Relaxed structures: amorphous Fe59B21Co20

A learned potential made each cell by melting and quenching, and DFT then relaxed it at 0 K.

A cell of the glass, with its volume free (B20Co20Fe58), relaxed in r2SCAN:
98
Lattice="10.0742 0 0 0 10.0742 0 0 0 10.0742" pbc="T T T"
B 4.062 7.882 0.133
Fe 6.63 1.619 0.235
Fe 6.247 7.478 0.167
Fe 4.725 3.4 0.304
Co 4.157 5.836 0.405
B 1.717 9.633 0.361
Co 8.157 5.794 0.511
Co 2.381 3.677 0.65
B 4.638 1.11 0.79
Co 8.934 1.518 0.768
Fe 0.052 4.294 0.871
Co 3.462 9.432 1.124
Fe 7.61 3.613 1.249
Fe 10.042 9.009 1.334
Fe 1.084 1.294 1.449
Co 0.069 6.664 1.582
Fe 2.243 5.8 1.731
Fe 6.085 5.346 1.873
Fe 6.085 9.882 1.915
Co 3.291 2.056 1.981
Fe 7.565 7.722 2.14
Fe 4.655 7.409 2.243
B 7.465 1.838 2.391
Fe 5.467 2.489 2.418
Fe 8.454 0.053 2.64
Fe 9.435 2.718 2.74
Fe 2.044 8.124 2.77
Fe 1.572 3.523 2.919
Fe 8.618 5.397 2.91
Fe 4.014 4.555 2.956
Fe 3.93 0.041 3.215
B 2.067 1.458 3.401
Co 0.698 10.04 3.516
Fe 9.511 7.889 3.641
Fe 7.268 3.6 3.734
Fe 1.062 5.864 3.815
Fe 6.333 6.336 4.088
Co 5.502 8.659 4.087
Fe 6.34 1.152 4.184
Co 8.692 1.536 4.518
Fe 3.737 2.25 4.518
Fe 3.918 6.468 4.647
B 9.363 6.09 4.722
Co 7.74 9.119 4.656
Fe 9.629 3.955 4.935
Fe 0.957 2.103 5.031
Co 5.305 3.988 4.986
Fe 2.401 4.185 4.955
Co 1.354 7.935 5.139
Fe 2.447 0.304 5.188
B 4.554 0.438 5.175
B 2.139 6.118 5.584
Fe 7.796 5.33 5.725
Fe 9.954 9.864 5.732
Fe 3.857 8.58 5.948
B 5.408 1.884 5.986
Co 8.782 7.543 5.959
B 7.864 0.644 6.074
Fe 7.314 2.876 6.166
Fe 6.06 9.848 6.214
B 2.671 2.481 6.315
Co 6.232 7.592 6.287
Fe 0.349 5.794 6.547
B 1.924 9.14 6.694
Fe 3.437 4.909 6.838
Co 5.719 5.404 6.902
B 9.003 3.968 7.007
Fe 9.27 1.758 7.131
Fe 1.039 3.565 7.076
Fe 4.011 0.932 7.244
Fe 2.378 7.121 7.313
Fe 1.514 1.051 7.39
B 7.456 4.57 7.637
Fe 0.314 8.316 7.596
B 4.879 9.02 7.626
Co 8.306 9.388 7.583
Fe 5.502 3.181 7.787
Fe 6.614 1.056 7.979
Fe 7.592 6.788 8.081
B 6.505 8.668 8.233
Fe 3.107 3.03 8.319
Fe 4.642 7.034 8.35
B 0.699 6.61 8.539
Fe 2.889 9.149 8.573
B 4.341 4.833 8.697
Co 9.494 5.07 8.67
B 8.472 1.023 8.949
Fe 8.121 3.113 8.929
Fe 2.076 5.188 9.023
B 4.8 1.647 9.101
Fe 0.216 0.026 9.181
Fe 0.597 2.597 9.265
Fe 6.35 4.982 9.374
Co 5.167 9.663 9.491
Fe 9.218 7.627 9.631
Fe 2.818 1.244 9.74
Fe 1.863 7.583 10.046
Co 7.707 9.446 9.992

A cell of the glass, with its volume free (B22Co20Fe60), relaxed in r2SCAN:
102
Lattice="10.1726 0 0 0 10.1726 0 0 0 10.1726" pbc="T T T"
Fe 3.55 1.145 0.007
Co 9.162 9.098 0.346
Co 8.595 4.475 0.37
Fe 6.05 5.556 0.427
B 9.58 0.982 0.592
Fe 1.404 7.843 0.57
Fe 7.464 0.515 0.747
Co 6.619 2.892 0.877
Co 0.981 5.179 0.869
Co 9.48 6.792 0.883
B 4.982 7.481 0.852
Fe 7.102 7.993 0.866
Fe 3.301 5.946 1.015
Fe 5.258 9.645 1.124
Co 2.522 2.883 1.199
B 0.413 3.535 1.849
B 7.654 6.088 1.821
Fe 8.788 2.425 1.924
Fe 2.702 10.169 1.941
Fe 4.836 1.668 2.023
Fe 0.82 1.474 2.091
Fe 4.499 4.037 2.155
Co 0.436 9.243 2.246
Co 3.681 7.974 2.404
Fe 5.361 6.224 2.589
Fe 6.957 4.244 2.711
Fe 9.334 5.014 2.817
Fe 0.896 6.857 2.811
Fe 8.656 7.854 2.754
Fe 1.982 4.608 2.911
Fe 6.116 8.349 2.998
Fe 6.853 0.492 3.123
B 2.091 8.678 3.441
Co 2.896 2.584 3.62
Fe 9.305 0.282 3.846
Fe 4.216 10.035 3.781
Fe 0.329 2.907 3.967
Fe 7.969 2.472 4.124
Fe 2.858 6.553 4.116
Co 7.249 6.106 4.194
B 9.326 6.591 4.329
Fe 1.602 0.401 4.367
Fe 5.46 2.246 4.397
Fe 4.717 4.742 4.389
Fe 0.405 8.28 4.705
B 5.916 9.384 4.715
B 6.638 4.016 4.819
B 2.516 4.271 4.945
Fe 7.774 8.397 4.871
B 3.513 1.382 4.964
Co 0.785 5.468 4.984
Co 5.143 7.234 5.068
Fe 8.673 4.483 5.252
Fe 3.017 8.641 5.38
Co 7.311 0.469 5.472
B 0.285 3.581 5.941
Fe 9.611 1.614 6.001
Fe 1.793 2.178 5.954
Fe 3.903 3.202 6.067
Fe 3.413 5.848 6.443
Fe 9.294 6.89 6.405
Fe 7.01 2.726 6.483
Fe 9.346 9.419 6.467
Fe 5.744 4.845 6.627
Co 5.697 9.012 6.628
Fe 3.941 0.536 6.685
B 10.065 4.995 6.84
Fe 1.405 7.277 6.792
Fe 7.075 7.197 6.876
Co 1.774 4.348 7.123
Fe 1.416 10.001 7.135
B 6.245 0.726 7.181
B 8.058 0.937 7.219
B 5.137 6.854 7.255
Fe 8.086 5.133 7.506
Fe 3.641 8.22 7.613
B 0.723 1.768 7.794
B 3.736 4.02 7.933
Fe 5.042 2.325 7.991
Fe 9.093 3.05 7.952
Fe 2.631 2.093 8.253
B 6.301 5.964 8.387
Fe 7.554 9.2 8.521
Fe 9.465 0.649 8.649
Fe 10.044 8.129 8.594
B 2.986 10.044 8.583
B 1.901 8.606 8.705
Co 7.126 1.554 8.832
Fe 0.055 5.478 8.82
Co 4.348 5.7 8.775
Fe 5.122 10.1 8.788
Fe 6.735 3.928 8.921
Fe 2.193 6.55 8.918
Co 5.68 7.807 9.124
Fe 8.043 6.703 9.268
Co 2.338 4.274 9.411
Fe 0.447 2.756 9.91
Fe 1.247 0.152 9.963
B 8.506 2.372 9.995
Fe 4.48 3.488 10.014
B 5.553 1.441 10.144
Co 3.482 8.648 10.082

A cell of the glass, with its volume free (B20Co20Fe58), relaxed in r2SCAN:
98
Lattice="10.0581 0 0 0 10.0581 0 0 0 10.0581" pbc="T T T"
Fe 10.017 3.73 0.109
B 7.386 9.574 0.075
Fe 0.92 1.067 0.447
Fe 7.465 3.274 0.48
Fe 3.272 9.179 0.56
Fe 6.037 5.435 0.718
Fe 0.076 6.542 0.676
B 2.091 7.184 0.837
Co 7.676 7.423 0.84
Fe 5.599 8.418 0.865
Co 8.469 1.166 0.998
Fe 3.714 4.258 1.046
Co 3.964 6.633 0.962
Fe 9.273 9.043 1.038
Fe 5.813 0.872 1.05
Fe 3.499 1.732 1.349
Fe 1.634 3.155 1.809
Co 5.56 3.335 1.938
B 0.198 4.756 1.964
Fe 7.978 5.218 2.213
Fe 1.113 8.254 2.24
Fe 9.315 2.926 2.406
Fe 2.095 5.533 2.537
Fe 7.345 9.441 2.506
B 0.161 6.313 2.733
Co 6.274 7.196 2.738
Co 7.136 2.07 2.806
Co 2.884 9.92 2.866
B 8.688 0.854 3.144
Fe 0.744 1.002 3.12
Fe 4.917 5.41 3.104
Fe 3.309 7.538 3.06
B 9.543 9.371 3.061
B 2.609 1.809 3.296
Fe 3.492 3.598 3.421
Co 8.822 7.52 3.369
Fe 4.798 1.581 3.564
Fe 5.042 9.297 3.566
Co 9.443 4.917 4.022
Fe 6.299 3.694 4.345
Fe 1.254 3.145 4.451
Fe 1.093 9.042 4.481
Fe 8.969 2.276 4.64
Fe 1.071 6.676 4.585
Co 7.208 5.98 4.709
Fe 5.014 7.124 4.831
Fe 7.033 8.412 4.82
Fe 6.906 0.865 4.879
Fe 8.979 9.782 4.99
Fe 3.127 5.54 5.11
Fe 3.034 0.881 5.249
Co 2.998 8.253 5.46
Co 4.166 3.292 5.619
B 5.089 1.387 5.653
Fe 8.212 4.101 5.899
Fe 9.22 7.472 5.916
Fe 0.738 0.92 6.072
Co 5.081 9.337 6.119
Co 0.592 4.94 6.235
B 10.039 2.918 6.363
Fe 5.47 5.262 6.394
B 6.26 7.446 6.548
Fe 2.147 2.938 6.707
B 2.022 6.665 6.651
Fe 6.328 2.779 6.781
Co 8.426 1.48 6.888
B 6.234 0.713 6.965
Fe 1.077 8.424 6.956
Co 7.404 9.104 7.145
B 9.393 9.567 7.065
Fe 7.867 6.06 7.188
Fe 4.193 7.228 7.189
Fe 2.774 4.993 7.482
Fe 4.313 1.516 7.576
B 2.265 1.147 7.675
B 4.463 3.656 7.695
Fe 3.088 9.374 8.016
Fe 8.895 3.818 8.057
B 0.962 0.081 8.161
Fe 0.491 2.06 8.24
Fe 0.326 6.086 8.238
B 1.025 4.073 8.281
Fe 6.531 4.404 8.445
Co 6.314 7.079 8.637
Fe 5.439 9.499 8.727
Fe 8.772 7.903 8.753
Co 9.07 0.174 8.909
Fe 6.933 1.362 8.895
Co 2.521 7.099 8.891
Fe 4.429 5.411 8.986
Fe 2.673 2.855 9.189
B 8.865 2.115 9.317
B 4.396 7.731 9.266
B 4.072 0.875 9.574
Fe 5.095 2.854 9.622
Fe 8.272 5.573 9.633
Fe 0.994 8.63 9.633
Co 1.918 5.114 9.977

A cell of the glass, with its volume free (B22Co20Fe60), relaxed in r2SCAN:
102
Lattice="10.1711 0 0 0 10.1711 0 0 0 10.1711" pbc="T T T"
Fe 6.485 2.685 0.262
Co 2.031 4.135 0.452
Co 4.595 4.146 0.491
Fe 5.544 8.825 0.539
Fe 9.674 8.554 0.629
Fe 7.447 0.311 0.668
Co 9.339 6.174 0.684
Fe 1.959 9.296 0.711
Fe 2.762 1.706 0.796
B 10.138 4.184 0.771
Fe 0.053 0.743 1.077
Fe 3.582 7.633 1.268
Fe 8.773 2.701 1.424
B 0.85 5.336 1.753
Fe 7.376 8.014 1.832
B 7.673 5.997 1.911
Fe 5.441 6.241 1.931
Fe 3.997 10.053 1.888
B 3.232 3.371 1.981
Co 6.784 4.173 2.038
Fe 4.912 2.235 2.235
B 1.876 0.467 2.275
Fe 1.076 2.929 2.295
Fe 2.935 5.418 2.293
Fe 1.456 7.318 2.341
B 0.61 9.311 2.435
B 6.428 9.831 2.436
B 4.727 4.299 2.626
Fe 9.128 4.787 2.724
Fe 7.037 1.594 2.89
Fe 9.397 7.297 2.883
Fe 8.726 9.949 2.859
B 9.365 1.898 3.077
B 3.522 7.143 3.267
Co 5.262 8.399 3.325
B 8.138 3.196 3.399
B 5.224 0.483 3.469
Fe 3.035 1.521 3.582
Fe 2.494 8.984 3.656
Fe 0.64 0.844 3.895
Co 0.879 5.326 3.875
Fe 7.164 6.249 3.919
B 0.119 9.026 4.096
Fe 3.154 3.833 4.163
Fe 6.155 3.772 4.207
Co 4.799 5.841 4.28
B 9.277 6.126 4.561
Fe 8.135 8.353 4.567
Fe 0.649 3.224 4.787
B 4.012 7.726 4.841
Fe 6.782 0.098 4.873
Fe 4.979 1.925 5.032
Fe 8.579 1.86 4.972
Co 2.553 6.269 5.044
Fe 8.385 4.313 5.125
Fe 4.162 9.863 5.234
Fe 0.516 7.56 5.446
Co 5.822 7.912 5.803
Fe 1.641 9.903 5.783
B 0.4 1.564 5.885
Fe 9.394 9.952 5.927
Co 2.609 1.984 6.027
Co 6.375 5.352 6.06
Co 4.486 4.021 6.197
Fe 0.075 5.14 6.312
Fe 8.36 6.816 6.274
Co 6.711 2.796 6.455
B 7.71 0.902 6.639
Fe 2.323 4.44 6.6
Co 3.04 8.252 6.555
Fe 4.341 6.344 7.01
Fe 5.613 0.347 7.053
B 0.958 2.966 7.057
B 9.611 8.376 7.189
Fe 7.508 8.952 7.194
Fe 9.139 2.475 7.405
Fe 1.61 6.648 7.545
Fe 8.108 4.698 7.587
Fe 0.888 0.984 7.736
Fe 3.21 0.205 7.817
Fe 4.699 2.427 7.885
Co 6.695 6.682 7.949
Co 5.24 8.516 8.167
Fe 5.805 4.456 8.433
Fe 7.075 1.574 8.475
Fe 2.504 2.659 8.636
Fe 9.329 6.885 8.579
Fe 0.932 8.919 8.618
Fe 0.537 4.639 8.665
Fe 8.964 10.114 8.734
Fe 3.231 5.132 8.855
Fe 3.182 7.979 9.013
B 6.54 9.832 9.029
B 1.688 0.676 9.519
Fe 0.375 2.45 9.638
Co 7.531 8.101 9.62
Fe 4.8 0.819 9.73
Co 8.477 3.959 9.667
Co 4.919 6.568 9.651
B 8.584 1.815 9.789
Fe 1.415 6.675 10.12
Co 7.017 5.721 10.163
